Relaxed surfaces of Cr3GeC (Cmcm)

Miller indices refer to the conventional cell with roughly a = 2.9 Å, b = 10.4 Å, c = 7.8 Å. A slab's termination, or an adsorbate's site, needn't be the most stable one. Unless it was free, the lattice is the bulk crystal's, which may come from another functional.

A (130) slab (20 C, 60 Cr and 20 Ge atoms), relaxed in r2SCAN:
100
Lattice="7.877 0 0 0 13.525 0 0 0 24.1037" pbc="T T F"
Ge 5.908 4.894 7.133
Ge 5.908 11.657 7.133
Cr 5.908 0.686 7.516
Cr 4.308 2.886 7.452
Cr 7.507 2.886 7.452
Cr 5.908 7.448 7.516
Cr 4.308 9.648 7.452
Cr 7.507 9.648 7.452
C 0.044 0.924 7.562
C 3.895 0.924 7.562
C 0.044 7.687 7.562
C 3.895 7.687 7.562
Ge 1.969 3.893 7.704
Ge 1.969 10.656 7.704
Cr 1.969 1.271 7.89
Cr 0.365 5.825 7.93
Cr 3.573 5.825 7.93
Cr 1.969 8.033 7.89
Cr 0.365 12.587 7.93
Cr 3.573 12.587 7.93
Ge 5.908 3.01 9.405
Ge 5.908 9.773 9.405
Cr 4.3 1.023 9.608
Cr 7.515 1.023 9.608
Cr 4.3 7.785 9.608
Cr 7.515 7.785 9.608
Cr 5.908 5.584 9.686
Cr 5.908 12.347 9.686
C 0.02 5.84 9.829
C 3.919 5.84 9.829
C 0.02 12.603 9.829
C 3.919 12.603 9.829
Cr 1.969 6.138 10.048
Cr 1.969 12.901 10.048
Cr 0.371 3.896 10.095
Cr 3.568 3.896 10.095
Cr 0.371 10.659 10.095
Cr 3.568 10.659 10.095
Ge 1.969 1.951 10.317
Ge 1.969 8.714 10.317
Ge 5.908 1.156 11.574
Ge 5.908 7.919 11.574
Cr 4.281 5.935 11.785
Cr 7.534 5.935 11.785
Cr 4.281 12.698 11.785
Cr 7.534 12.698 11.785
Cr 5.908 3.752 11.878
Cr 5.908 10.515 11.878
C 0 4.005 12.052
C 3.938 4.005 12.052
C 0 10.768 12.052
C 3.938 10.768 12.052
Cr 1.969 4.258 12.226
Cr 1.969 11.02 12.226
Cr 0.343 2.075 12.318
Cr 3.596 2.075 12.318
Cr 0.343 8.837 12.318
Cr 3.596 8.837 12.318
Ge 1.969 0.091 12.53
Ge 1.969 6.854 12.53
Ge 5.908 6.059 13.787
Ge 5.908 12.821 13.787
Cr 4.309 4.114 14.009
Cr 7.506 4.114 14.009
Cr 4.309 10.876 14.009
Cr 7.506 10.876 14.009
Cr 5.908 1.872 14.055
Cr 5.908 8.634 14.055
C 3.958 2.17 14.274
C 7.857 2.17 14.274
C 3.958 8.932 14.274
C 7.857 8.932 14.274
Cr 1.969 2.426 14.417
Cr 1.969 9.188 14.417
Cr 0.362 0.225 14.496
Cr 3.577 0.225 14.496
Cr 0.362 6.987 14.496
Cr 3.577 6.987 14.496
Ge 1.969 5 14.699
Ge 1.969 11.762 14.699
Cr 4.304 2.185 16.173
Cr 7.512 2.185 16.173
Cr 5.908 6.739 16.213
Cr 4.304 8.948 16.174
Cr 7.512 8.948 16.174
Cr 5.908 13.502 16.213
Ge 5.908 4.117 16.4
Ge 5.908 10.879 16.4
C 3.982 0.323 16.541
C 7.833 0.323 16.541
C 3.982 7.086 16.541
C 7.833 7.086 16.541
Cr 1.969 0.562 16.588
Cr 1.969 7.324 16.588
Cr 0.369 5.124 16.651
Cr 3.569 5.124 16.651
Cr 0.369 11.887 16.651
Cr 3.569 11.887 16.651
Ge 1.969 3.116 16.97
Ge 1.969 9.878 16.97
